Relaxed crystal structures

LaFe2P2 (I4/mmm), relaxed in PBEsol:
{"group": "I4/mmm", "cell": {"a": 3.778, "c": 10.707}, "sites": [["La", "2a", 0, 0, 0], ["Fe", "4d", 0, 0.5, 0.25], ["P", "4e", 0, 0, 0.3512]]}
